Relaxed crystal structures

Sr2CdWO6 (I4/m), relaxed in r2SCAN+rVV10:
{"group": "I4/m", "cell": {"a": 5.697, "c": 8.312}, "sites": [["Sr", "4d", 0, 0.5, 0.25], ["Cd", "2a", 0, 0, 0], ["W", "2b", 0, 0, 0.5], ["O", "4e", 0, 0, 0.2689], ["O", "8h", 0.2069, 0.336, 0]]}

Sr2CdWO6 (I4/m), relaxed in PBE0:
{"group": "I4/m", "cell": {"a": 5.725, "c": 8.306}, "sites": [["Sr", "4d", 0, 0.5, 0.25], ["Cd", "2a", 0, 0, 0], ["W", "2b", 0, 0, 0.5], ["O", "4e", 0, 0, 0.2697], ["O", "8h", 0.2094, 0.3363, 0]]}

Sr2HgWO6 (I4/m), relaxed in r2SCAN+rVV10:
{"group": "I4/m", "cell": {"a": 5.744, "c": 8.429}, "sites": [["Sr", "4d", 0, 0.5, 0.25], ["Hg", "2a", 0, 0, 0], ["W", "2b", 0, 0, 0.5], ["O", "4e", 0, 0, 0.2722], ["O", "8h", 0.2033, 0.3488, 0]]}

Sr2CdWO6 (R-3), relaxed in r2SCAN+rVV10:
{"group": "R-3", "cell": {"a": 5.826, "c": 13.813}, "sites": [["Sr", "6c", 0, 0, 0.2529], ["Cd", "3a", 0, 0, 0], ["W", "3b", 0, 0, 0.5], ["O", "18f", 0.2585, 0.3674, 0.0871]]}

Sr2GeWO6 (R3), relaxed in r2SCAN+rVV10:
{"group": "R3", "cell": {"a": 5.635, "c": 16.506}, "sites": [["Sr", "3a", 0, 0, 0.26], ["Sr", "3a", 0, 0, 0.7571], ["Ge", "3a", 0, 0, 0.0042], ["W", "3a", 0, 0, 0.4717], ["O", "9b", 0.2462, 0.3531, 0.0537], ["O", "9b", 0.7119, 0.6351, 0.8569]]}
